Relaxed crystal structures

Al4Si33C36 (P3m1), relaxed in r2SCAN:
{"group": "P3m1", "cell": {"a": 9.297, "c": 10.187}, "sites": [["Al", "1a", 0, 0, 0.121], ["Si", "3d", 0.1194, 0.8806, 0.9895], ["Si", "3d", 0.445, 0.555, 0.0008], ["Si", "3d", 0.7767, 0.2233, 0.0029], ["C", "3d", 0.113, 0.887, 0.1796], ["C", "3d", 0.4446, 0.5554, 0.1875], ["C", "3d", 0.7719, 0.2281, 0.185], ["Al", "3d", 0.879, 0.121, 0.2622], ["Si", "3d", 0.5576, 0.4424, 0.2487], ["Si", "3d", 0.2214, 0.7786, 0.2481], ["C", "3d", 0.8887, 0.1113, 0.452], ["C", "3d", 0.5561, 0.4439, 0.4382], ["C", "3d", 0.2213, 0.7787, 0.4364], ["Si", "3d", 0.1108, 0.8892, 0.5041], ["Si", "3d", 0.4449, 0.5551, 0.4971], ["Si", "3d", 0.7776, 0.2224, 0.5036], ["C", "3d", 0.1119, 0.8881, 0.6917], ["C", "3d", 0.4447, 0.5553, 0.6853], ["C", "3d", 0.777, 0.223, 0.691], ["Si", "3d", 0.8886, 0.1114, 0.7495], ["Si", "3d", 0.5555, 0.4445, 0.751], ["Si", "3d", 0.2235, 0.7765, 0.7463], ["C", "3d", 0.8894, 0.1106, 0.9384], ["C", "3d", 0.555, 0.445, 0.9375], ["C", "3d", 0.2263, 0.7737, 0.9334]]}

BeSi34B2C36 (Cm), relaxed in r2SCAN:
{"group": "Cm", "cell": {"a": 15.875, "b": 9.199, "c": 10.069, "beta": 89.88}, "sites": [["Be", "2a", -0.0054, 0, 0.1537], ["B", "2a", 0.1097, 0, -0.0051], ["Si", "4b", 0.9443, 0.1687, 0.994], ["Si", "2a", 0.4443, 0, -0.0007], ["Si", "4b", 0.7744, 0.6645, -0.0006], ["Si", "2a", 0.7794, 0, 0.0038], ["Si", "4b", 0.6112, 0.1699, -0.001], ["C", "2a", 0.1062, 0, 0.1806], ["C", "4b", 0.9438, 0.1588, 0.1896], ["C", "2a", 0.4447, 0, 0.1874], ["C", "4b", 0.7771, 0.6665, 0.1872], ["C", "2a", 0.7861, 0, 0.1929], ["C", "4b", 0.6133, 0.1637, 0.1875], ["B", "2a", 0.8835, 0, 0.2584], ["Si", "4b", 0.559, 0.3244, 0.2551], ["Si", "2a", 0.5562, 0, 0.2503], ["Si", "4b", 0.7253, 0.8361, 0.2508], ["Si", "2a", 0.22, 0, 0.2471], ["Si", "4b", 0.8883, 0.3315, 0.2492], ["C", "2a", 0.8888, 0, 0.4271], ["C", "4b", 0.5562, 0.3323, 0.4392], ["C", "2a", 0.5559, 0, 0.4381], ["C", "4b", 0.7224, 0.8335, 0.4384], ["C", "2a", 0.2215, 0, 0.4356], ["C", "4b", 0.8889, 0.3331, 0.4365], ["Si", "2a", 0.1112, 0, 0.5007], ["Si", "4b", 0.9436, 0.1648, 0.4971], ["Si", "2a", 0.4445, 0, 0.4991], ["Si", "4b", 0.7773, 0.6664, 0.4998], ["Si", "2a", 0.7791, 0, 0.4981], ["Si", "4b", 0.6116, 0.1659, 0.5023], ["C", "2a", 0.1105, 0, 0.6866], ["C", "4b", 0.9443, 0.1664, 0.6864], ["C", "2a", 0.4442, 0, 0.6869], ["C", "4b", 0.7769, 0.6657, 0.6882], ["C", "2a", 0.778, 0, 0.6866], ["C", "4b", 0.6109, 0.1669, 0.6895], ["Si", "2a", 0.8888, 0, 0.7484], ["Si", "4b", 0.5557, 0.3352, 0.7523], ["Si", "2a", 0.5553, 0, 0.7507], ["Si", "4b", 0.7225, 0.8339, 0.7506], ["Si", "2a", 0.2201, 0, 0.7537], ["Si", "4b", 0.8883, 0.3335, 0.7484], ["C", "2a", 0.8891, 0, 0.9362], ["C", "4b", 0.558, 0.3425, 0.941], ["C", "2a", 0.5555, 0, 0.9383], ["C", "4b", 0.7227, 0.8347, 0.9387], ["C", "2a", 0.2135, 0, 0.9424], ["C", "4b", 0.8875, 0.3349, 0.9371]]}

Al4Si33C36 (P3m1), no spin, relaxed in r2SCAN:
{"group": "P3m1", "cell": {"a": 9.308, "c": 10.145}, "sites": [["Al", "1a", 0, 0, 0.091], ["Al", "3d", 0.1243, 0.8757, 0.9805], ["Si", "3d", 0.4432, 0.5568, -0.0036], ["Si", "3d", 0.7788, 0.2212, 0.0001], ["C", "3d", 0.1079, 0.8921, 0.1935], ["C", "3d", 0.4446, 0.5554, 0.1862], ["C", "3d", 0.7775, 0.2225, 0.1895], ["Si", "3d", 0.8848, 0.1152, 0.2609], ["Si", "3d", 0.5557, 0.4443, 0.2502], ["Si", "3d", 0.2217, 0.7783, 0.2484], ["C", "3d", 0.8882, 0.1118, 0.4445], ["C", "3d", 0.5559, 0.4441, 0.4382], ["C", "3d", 0.2219, 0.7781, 0.4365], ["Si", "3d", 0.1118, 0.8882, 0.5035], ["Si", "3d", 0.4448, 0.5552, 0.4981], ["Si", "3d", 0.777, 0.223, 0.5034], ["C", "3d", 0.1116, 0.8884, 0.6902], ["C", "3d", 0.4452, 0.5548, 0.6842], ["C", "3d", 0.7774, 0.2226, 0.6902], ["Si", "3d", 0.8887, 0.1113, 0.753], ["Si", "3d", 0.5555, 0.4445, 0.7514], ["Si", "3d", 0.2246, 0.7754, 0.7468], ["C", "3d", 0.8877, 0.1123, 0.939], ["C", "3d", 0.5555, 0.4445, 0.9393], ["C", "3d", 0.2325, 0.7675, 0.9293]]}

BeAl2Si34C36 (Cm), relaxed in r2SCAN:
{"group": "Cm", "cell": {"a": 16.03, "b": 9.263, "c": 10.161, "beta": 89.99}, "sites": [["Be", "2a", 0.0028, 0, 0.158], ["Si", "2a", 0.1132, 0, 0.9943], ["Si", "4b", 0.9429, 0.1683, 0.9937], ["Si", "2a", 0.445, 0, -0.0003], ["Si", "4b", 0.7777, 0.6671, 0.0001], ["Si", "2a", 0.7774, 0, -0.0004], ["Si", "4b", 0.6114, 0.1654, 0.0004], ["C", "2a", 0.11, 0, 0.1813], ["C", "4b", 0.9427, 0.1586, 0.1842], ["C", "2a", 0.4454, 0, 0.1872], ["C", "4b", 0.778, 0.667, 0.1874], ["C", "2a", 0.7765, 0, 0.1872], ["C", "4b", 0.6147, 0.1574, 0.1836], ["Si", "2a", 0.8812, 0, 0.2555], ["Al", "4b", 0.5614, 0.3194, 0.2607], ["Si", "2a", 0.558, 0, 0.2485], ["Si", "4b", 0.7216, 0.8346, 0.249], ["Si", "2a", 0.2202, 0, 0.2478], ["Si", "4b", 0.8895, 0.3318, 0.2486], ["C", "2a", 0.8882, 0, 0.4399], ["C", "4b", 0.5558, 0.3329, 0.4508], ["C", "2a", 0.5561, 0, 0.4377], ["C", "4b", 0.7219, 0.8335, 0.4375], ["C", "2a", 0.2213, 0, 0.4364], ["C", "4b", 0.8893, 0.3324, 0.4363], ["Si", "2a", 0.1108, 0, 0.5043], ["Si", "4b", 0.9449, 0.167, 0.5019], ["Si", "2a", 0.445, 0, 0.4981], ["Si", "4b", 0.7775, 0.6668, 0.4982], ["Si", "2a", 0.7768, 0, 0.501], ["Si", "4b", 0.6111, 0.1664, 0.5033], ["C", "2a", 0.1117, 0, 0.6913], ["C", "4b", 0.9436, 0.1667, 0.689], ["C", "2a", 0.4444, 0, 0.6864], ["C", "4b", 0.7777, 0.6667, 0.6864], ["C", "2a", 0.7772, 0, 0.6877], ["C", "4b", 0.6115, 0.1654, 0.69], ["Si", "2a", 0.8881, 0, 0.7487], ["Si", "4b", 0.5556, 0.3327, 0.7493], ["Si", "2a", 0.5555, 0, 0.7507], ["Si", "4b", 0.7223, 0.8333, 0.7501], ["Si", "2a", 0.2227, 0, 0.7491], ["Si", "4b", 0.8885, 0.3339, 0.7485], ["C", "2a", 0.888, 0, 0.9351], ["C", "4b", 0.5553, 0.3326, 0.9367], ["C", "2a", 0.5552, 0, 0.9368], ["C", "4b", 0.7226, 0.833, 0.9371], ["C", "2a", 0.2237, 0, 0.9365], ["C", "4b", 0.8884, 0.3349, 0.9367]]}

BeAl2Si34C36 (Cm), no spin, relaxed in r2SCAN:
{"group": "Cm", "cell": {"a": 16.052, "b": 9.264, "c": 10.149, "beta": 89.96}, "sites": [["Be", "2a", -0.0024, 0, 0.1432], ["Si", "2a", 0.1139, 0, 0.9897], ["Al", "4b", 0.9426, 0.1709, 0.9878], ["Si", "2a", 0.4431, 0, -0.0034], ["Si", "4b", 0.7783, 0.6664, -0.0029], ["Si", "2a", 0.779, 0, -0.0028], ["Si", "4b", 0.6116, 0.1676, -0.0024], ["C", "2a", 0.1074, 0, 0.1867], ["C", "4b", 0.9469, 0.1595, 0.1949], ["C", "2a", 0.4449, 0, 0.1864], ["C", "4b", 0.7779, 0.6673, 0.1864], ["C", "2a", 0.7774, 0, 0.1878], ["C", "4b", 0.6117, 0.1654, 0.1872], ["Si", "2a", 0.8832, 0, 0.2615], ["Si", "4b", 0.5583, 0.3244, 0.2587], ["Si", "2a", 0.5557, 0, 0.2494], ["Si", "4b", 0.7224, 0.8337, 0.2497], ["Si", "2a", 0.2228, 0, 0.2484], ["Si", "4b", 0.8895, 0.3321, 0.2487], ["C", "2a", 0.8881, 0, 0.4441], ["C", "4b", 0.5566, 0.3326, 0.4418], ["C", "2a", 0.556, 0, 0.437], ["C", "4b", 0.7224, 0.8336, 0.4373], ["C", "2a", 0.2222, 0, 0.4357], ["C", "4b", 0.8892, 0.3329, 0.4365], ["Si", "2a", 0.1122, 0, 0.5018], ["Si", "4b", 0.9445, 0.1677, 0.5028], ["Si", "2a", 0.4448, 0, 0.4991], ["Si", "4b", 0.7779, 0.667, 0.4992], ["Si", "2a", 0.7768, 0, 0.5028], ["Si", "4b", 0.6119, 0.1653, 0.5021], ["C", "2a", 0.1117, 0, 0.6869], ["C", "4b", 0.9448, 0.1674, 0.6886], ["C", "2a", 0.4449, 0, 0.6854], ["C", "4b", 0.7776, 0.6669, 0.6862], ["C", "2a", 0.777, 0, 0.6877], ["C", "4b", 0.6115, 0.1658, 0.688], ["Si", "2a", 0.8881, 0, 0.7512], ["Si", "4b", 0.5565, 0.3331, 0.7498], ["Si", "2a", 0.5555, 0, 0.7502], ["Si", "4b", 0.7224, 0.8336, 0.7508], ["Si", "2a", 0.2228, 0, 0.7492], ["Si", "4b", 0.8886, 0.3351, 0.7498], ["C", "2a", 0.8842, 0, 0.932], ["C", "4b", 0.5609, 0.3336, 0.9344], ["C", "2a", 0.5554, 0, 0.9378], ["C", "4b", 0.7223, 0.8337, 0.9383], ["C", "2a", 0.2233, 0, 0.9371], ["C", "4b", 0.8859, 0.3423, 0.9337]]}

Al3Si33BC36 (Cm), relaxed in r2SCAN:
{"group": "Cm", "cell": {"a": 16.045, "b": 9.305, "c": 10.104, "beta": 89.99}, "sites": [["Al", "2a", 0.9898, 0, 0.1279], ["Si", "2a", 0.1153, 0, 0.9892], ["Al", "4b", 0.9394, 0.1841, 0.985], ["Si", "2a", 0.4462, 0, -0.0035], ["Si", "4b", 0.7772, 0.667, -0.0027], ["Si", "2a", 0.7793, 0, 0.0019], ["Si", "4b", 0.6113, 0.1647, -0.0018], ["C", "2a", 0.1076, 0, 0.187], ["C", "4b", 0.9432, 0.1662, 0.1973], ["C", "2a", 0.445, 0, 0.1861], ["C", "4b", 0.7771, 0.6662, 0.1858], ["C", "2a", 0.7859, 0, 0.1929], ["C", "4b", 0.6131, 0.164, 0.1873], ["B", "2a", 0.881, 0, 0.2662], ["Si", "4b", 0.5575, 0.3203, 0.2605], ["Si", "2a", 0.5561, 0, 0.2499], ["Si", "4b", 0.7254, 0.8361, 0.25], ["Si", "2a", 0.2221, 0, 0.249], ["Si", "4b", 0.8883, 0.3337, 0.25], ["C", "2a", 0.888, 0, 0.4311], ["C", "4b", 0.5565, 0.3319, 0.4433], ["C", "2a", 0.556, 0, 0.4381], ["C", "4b", 0.7226, 0.8332, 0.4375], ["C", "2a", 0.2215, 0, 0.4363], ["C", "4b", 0.8886, 0.334, 0.4374], ["Si", "2a", 0.1115, 0, 0.5021], ["Si", "4b", 0.943, 0.1655, 0.4987], ["Si", "2a", 0.4442, 0, 0.4988], ["Si", "4b", 0.7776, 0.6665, 0.4987], ["Si", "2a", 0.7784, 0, 0.4983], ["Si", "4b", 0.6124, 0.1649, 0.502], ["C", "2a", 0.1107, 0, 0.6887], ["C", "4b", 0.9438, 0.1668, 0.6877], ["C", "2a", 0.4442, 0, 0.6842], ["C", "4b", 0.7773, 0.6656, 0.685], ["C", "2a", 0.7776, 0, 0.6846], ["C", "4b", 0.6121, 0.1656, 0.6877], ["Si", "2a", -0.001, 0, 0.7509], ["Si", "2a", 0.3333, 0, 0.7481], ["Si", "2a", 0.6678, 0, 0.7523], ["Si", "4b", 0.1668, 0.1673, 0.7487], ["Si", "4b", 0.0007, 0.3358, 0.7482], ["Si", "4b", 0.8312, 0.1667, 0.7482], ["C", "2a", 0.0025, 0, 0.9387], ["C", "2a", 0.3335, 0, 0.9366], ["C", "2a", 0.6684, 0, 0.9413], ["C", "4b", 0.1667, 0.1672, 0.9367], ["C", "4b", 0.004, 0.3439, 0.9321], ["C", "4b", 0.8256, 0.1675, 0.9323]]}

MgAl2Si34C36 (Cm), relaxed in r2SCANh:
{"group": "Cm", "cell": {"a": 16.11, "b": 9.301, "c": 10.148, "beta": 90.01}, "sites": [["Mg", "2a", 0.9963, 0, 0.1215], ["Si", "2a", 0.1188, 0, 0.9916], ["Si", "4b", 0.9397, 0.1807, 0.9871], ["Si", "2a", 0.4439, 0, 0.9994], ["Si", "4b", 0.7791, 0.6678, -0.0001], ["Al", "2a", 0.7781, 0, 0.9995], ["Si", "4b", 0.6115, 0.1647, 0.999], ["C", "2a", 0.1096, 0, 0.1859], ["C", "4b", 0.9436, 0.1717, 0.1897], ["C", "2a", 0.4447, 0, 0.187], ["C", "4b", 0.7801, 0.6747, 0.184], ["C", "2a", 0.7757, 0, 0.1964], ["C", "4b", 0.6122, 0.1644, 0.1874], ["Si", "2a", 0.8798, 0, 0.2618], ["Si", "4b", 0.56, 0.324, 0.2577], ["Si", "2a", 0.5558, 0, 0.2505], ["Si", "4b", 0.7236, 0.8336, 0.2511], ["Al", "2a", 0.225, 0, 0.2509], ["Si", "4b", 0.8871, 0.3352, 0.2498], ["C", "2a", 0.8887, 0, 0.4437], ["C", "4b", 0.5562, 0.3327, 0.441], ["C", "2a", 0.5557, 0, 0.4384], ["C", "4b", 0.7222, 0.8323, 0.4397], ["C", "2a", 0.2224, 0, 0.446], ["C", "4b", 0.8887, 0.3336, 0.4377], ["Si", "2a", 0.1131, 0, 0.5018], ["Si", "4b", 0.9444, 0.1683, 0.5004], ["Si", "2a", 0.4442, 0, 0.4992], ["Si", "4b", 0.7772, 0.665, 0.501], ["Si", "2a", 0.7764, 0, 0.5025], ["Si", "4b", 0.6119, 0.1657, 0.5016], ["C", "2a", 0.1111, 0, 0.6885], ["C", "4b", 0.9447, 0.1675, 0.6861], ["C", "2a", 0.4443, 0, 0.6862], ["C", "4b", 0.7781, 0.6667, 0.687], ["C", "2a", 0.7773, 0, 0.6883], ["C", "4b", 0.6113, 0.1663, 0.6873], ["Si", "2a", -0.0001, 0, 0.7449], ["Si", "2a", 0.3331, 0, 0.7504], ["Si", "2a", 0.6662, 0, 0.7522], ["Si", "4b", 0.1674, 0.1676, 0.7486], ["Si", "4b", 0.0005, 0.3346, 0.7479], ["Si", "4b", 0.8331, 0.1677, 0.7483], ["C", "2a", -0.0003, 0, 0.9305], ["C", "2a", 0.3331, 0, 0.9385], ["C", "2a", 0.662, 0, 0.9359], ["C", "4b", 0.168, 0.1689, 0.9363], ["C", "4b", 0.0009, 0.3365, 0.9358], ["C", "4b", 0.834, 0.1744, 0.931]]}

LiBeAl3Si33C36 (Cm), relaxed in r2SCANh:
{"group": "Cm", "cell": {"a": 16.104, "b": 9.295, "c": 10.124, "beta": 90.02}, "sites": [["Be", "2a", 0.9981, 0, 0.1225], ["Li", "2a", 0.0025, 0, 0.3635], ["Si", "2a", 0.1158, 0, 0.9936], ["Si", "4b", 0.9411, 0.176, 0.9917], ["Si", "2a", 0.4439, 0, 0.9987], ["Si", "4b", 0.7795, 0.6676, -0.0001], ["Al", "2a", 0.7774, 0, 0.9976], ["Si", "4b", 0.6114, 0.1639, 0.9972], ["C", "2a", 0.1025, 0, 0.1833], ["C", "4b", 0.9465, 0.1623, 0.1856], ["C", "2a", 0.4448, 0, 0.1867], ["C", "4b", 0.7802, 0.6741, 0.1839], ["C", "2a", 0.7747, 0, 0.1951], ["C", "4b", 0.6125, 0.1627, 0.1847], ["Si", "2a", 0.8793, 0, 0.2547], ["Si", "4b", 0.5602, 0.3202, 0.2505], ["Si", "2a", 0.5558, 0, 0.2501], ["Si", "4b", 0.7234, 0.8326, 0.252], ["Al", "2a", 0.2232, 0, 0.2508], ["Si", "4b", 0.8875, 0.333, 0.2489], ["C", "2a", 0.8938, 0, 0.4379], ["C", "4b", 0.5554, 0.3329, 0.4389], ["C", "2a", 0.5557, 0, 0.4377], ["C", "4b", 0.7193, 0.8246, 0.436], ["C", "2a", 0.2228, 0, 0.4464], ["C", "4b", 0.8885, 0.3334, 0.4372], ["Si", "2a", 0.1157, 0, 0.5061], ["Si", "4b", 0.9427, 0.1703, 0.5038], ["Si", "2a", 0.4444, 0, 0.4988], ["Si", "4b", 0.7761, 0.6662, 0.5004], ["Al", "2a", 0.776, 0, 0.501], ["Si", "4b", 0.6124, 0.1667, 0.5001], ["C", "2a", 0.1106, 0, 0.6916], ["C", "4b", 0.9446, 0.1669, 0.689], ["C", "2a", 0.4443, 0, 0.6864], ["C", "4b", 0.7781, 0.6672, 0.6876], ["C", "2a", 0.7777, 0, 0.6967], ["C", "4b", 0.6111, 0.1669, 0.6868], ["Si", "2a", -0.0006, 0, 0.7496], ["Si", "2a", 0.3329, 0, 0.7501], ["Si", "2a", 0.6671, 0, 0.7512], ["Si", "4b", 0.1676, 0.1682, 0.7497], ["Si", "4b", 0.0005, 0.3344, 0.7489], ["Si", "4b", 0.8324, 0.1662, 0.7513], ["C", "2a", -0.0005, 0, 0.9419], ["C", "2a", 0.3331, 0, 0.9381], ["C", "2a", 0.6612, 0, 0.9349], ["C", "4b", 0.1674, 0.1682, 0.9378], ["C", "4b", 0.0006, 0.3347, 0.937], ["C", "4b", 0.8353, 0.1746, 0.9345]]}

Al4Si33C36 (P1), relaxed in r2SCANh:
{"group": "P1", "cell": {"a": 9.302, "b": 9.298, "c": 10.137, "alpha": 90.01, "beta": 89.97, "gamma": 120.02}, "sites": [["Al", "1a", 0.0024, 0.0043, 0.1229], ["Al", "1a", 0.12, 0.879, 0.9835], ["Al", "1a", 0.1226, 0.2434, 0.9835], ["Si", "1a", 0.7623, 0.8792, 0.9875], ["Si", "1a", 0.4447, 0.5546, -0.0022], ["Si", "1a", 0.4447, 0.8898, -0.0021], ["Si", "1a", 0.1073, 0.5535, -0.0027], ["Si", "1a", 0.7775, 0.2247, -0.0006], ["Si", "1a", 0.7779, 0.5539, -0.0016], ["Si", "1a", 0.4468, 0.2237, -0.0017], ["C", "1a", 0.1096, 0.8915, 0.1955], ["C", "1a", 0.1189, 0.2218, 0.1923], ["C", "1a", 0.7772, 0.8817, 0.1839], ["C", "1a", 0.4446, 0.5556, 0.1865], ["C", "1a", 0.4448, 0.8899, 0.1864], ["C", "1a", 0.11, 0.555, 0.1866], ["C", "1a", 0.7717, 0.2284, 0.1841], ["C", "1a", 0.7769, 0.5537, 0.1876], ["C", "1a", 0.4464, 0.2232, 0.1882], ["Al", "1a", 0.8807, 0.1224, 0.2653], ["Si", "1a", 0.8808, 0.7626, 0.2607], ["Si", "1a", 0.238, 0.1211, 0.2636], ["Si", "1a", 0.5556, 0.4443, 0.2499], ["Si", "1a", 0.5572, 0.1136, 0.2493], ["Si", "1a", 0.8867, 0.4429, 0.2495], ["Si", "1a", 0.2224, 0.7773, 0.2501], ["Si", "1a", 0.2223, 0.4435, 0.2495], ["Si", "1a", 0.555, 0.7772, 0.2487], ["C", "1a", 0.8884, 0.1113, 0.4543], ["C", "1a", 0.8873, 0.7762, 0.4437], ["C", "1a", 0.2248, 0.1126, 0.446], ["C", "1a", 0.5556, 0.4445, 0.4377], ["C", "1a", 0.5563, 0.1115, 0.4379], ["C", "1a", 0.8883, 0.4437, 0.4383], ["C", "1a", 0.2222, 0.778, 0.4377], ["C", "1a", 0.2221, 0.444, 0.4378], ["C", "1a", 0.5569, 0.7786, 0.4364], ["Si", "1a", 0.112, 0.8885, 0.5033], ["Si", "1a", 0.1109, 0.2232, 0.5055], ["Si", "1a", 0.777, 0.8896, 0.5043], ["Si", "1a", 0.4445, 0.556, 0.4987], ["Si", "1a", 0.4451, 0.8892, 0.4987], ["Si", "1a", 0.111, 0.5552, 0.499], ["Si", "1a", 0.7771, 0.2222, 0.5045], ["Si", "1a", 0.7763, 0.5528, 0.5023], ["Si", "1a", 0.4478, 0.2236, 0.5026], ["C", "1a", 0.1115, 0.8884, 0.6904], ["C", "1a", 0.113, 0.2239, 0.6924], ["C", "1a", 0.7764, 0.8871, 0.6903], ["C", "1a", 0.4446, 0.5564, 0.6847], ["C", "1a", 0.4447, 0.8882, 0.6851], ["C", "1a", 0.1114, 0.5556, 0.6847], ["C", "1a", 0.7757, 0.2229, 0.6898], ["C", "1a", 0.7764, 0.5539, 0.6874], ["C", "1a", 0.4467, 0.2233, 0.6868], ["Si", "1a", -0.0009, -0.0002, 0.7514], ["Si", "1a", 0.3376, 0.0021, 0.7491], ["Si", "1a", 0.6655, 0.0003, 0.7494], ["Si", "1a", -0.0018, 0.3352, 0.7506], ["Si", "1a", 0.3381, 0.3358, 0.7494], ["Si", "1a", 0.6661, 0.3334, 0.753], ["Si", "1a", -0.0019, 0.6628, 0.7496], ["Si", "1a", 0.3328, 0.6663, 0.7484], ["Si", "1a", 0.665, 0.6642, 0.7486], ["C", "1a", 0.9897, 0.9949, 0.9371], ["C", "1a", 0.3483, 0.0077, 0.9331], ["C", "1a", 0.6644, -0.0001, 0.937], ["C", "1a", 0.9925, 0.3396, 0.9338], ["C", "1a", 0.3498, 0.3414, 0.9324], ["C", "1a", 0.6659, 0.3336, 0.9392], ["C", "1a", 0.9925, 0.6529, 0.9332], ["C", "1a", 0.3324, 0.6661, 0.937], ["C", "1a", 0.6638, 0.6624, 0.9353]]}

LiBeAl3Si33C36 (Cm), relaxed in r2SCAN:
{"group": "Cm", "cell": {"a": 16.132, "b": 9.294, "c": 10.151, "beta": 89.96}, "sites": [["Be", "2a", 0.9972, 0, 0.1262], ["Li", "2a", -0.0002, 0, 0.3663], ["Si", "2a", 0.1159, 0, 0.9934], ["Si", "4b", 0.9432, 0.1764, 0.9929], ["Al", "2a", 0.4441, 0, 0.9991], ["Si", "4b", 0.7781, 0.6651, 0.9989], ["Si", "2a", 0.7763, 0, 0.9977], ["Si", "4b", 0.611, 0.1656, 0.9972], ["C", "2a", 0.1076, 0, 0.1866], ["C", "4b", 0.9485, 0.1672, 0.1828], ["C", "2a", 0.4444, 0, 0.1961], ["C", "4b", 0.778, 0.6678, 0.1864], ["C", "2a", 0.7693, 0, 0.1809], ["C", "4b", 0.6121, 0.1621, 0.1847], ["Al", "2a", 0.8769, 0, 0.2532], ["Si", "4b", 0.5586, 0.3171, 0.2512], ["Si", "2a", 0.5546, 0, 0.2519], ["Si", "4b", 0.7215, 0.8345, 0.2486], ["Si", "2a", 0.224, 0, 0.2511], ["Si", "4b", 0.8896, 0.3339, 0.2514], ["C", "2a", 0.8896, 0, 0.4477], ["C", "4b", 0.5529, 0.3265, 0.436], ["C", "2a", 0.5564, 0, 0.4394], ["C", "4b", 0.7223, 0.8337, 0.4367], ["C", "2a", 0.2279, 0, 0.4342], ["C", "4b", 0.8886, 0.3321, 0.4394], ["Al", "2a", 0.1157, 0, 0.5065], ["Si", "4b", 0.943, 0.1715, 0.5062], ["Si", "2a", 0.4446, 0, 0.4998], ["Si", "4b", 0.7779, 0.6662, 0.4986], ["Si", "2a", 0.7779, 0, 0.5016], ["Si", "4b", 0.6112, 0.1661, 0.4999], ["C", "2a", 0.111, 0, 0.7005], ["C", "4b", 0.9448, 0.1671, 0.6912], ["C", "2a", 0.4443, 0, 0.687], ["C", "4b", 0.7774, 0.6668, 0.686], ["C", "2a", 0.7773, 0, 0.6881], ["C", "4b", 0.6115, 0.1672, 0.6861], ["Si", "2a", 0.0005, 0, 0.7526], ["Si", "2a", 0.3325, 0, 0.7501], ["Si", "2a", 0.6662, 0, 0.7482], ["Si", "4b", 0.167, 0.1671, 0.7513], ["Si", "4b", 0.0009, 0.3342, 0.75], ["Si", "4b", 0.8327, 0.1674, 0.7494], ["C", "2a", -0.0007, 0, 0.9458], ["C", "2a", 0.3283, 0, 0.9345], ["C", "2a", 0.6663, 0, 0.9344], ["C", "4b", 0.1678, 0.1695, 0.9394], ["C", "4b", 0.0035, 0.3285, 0.9331], ["C", "4b", 0.8328, 0.1671, 0.9371]]}
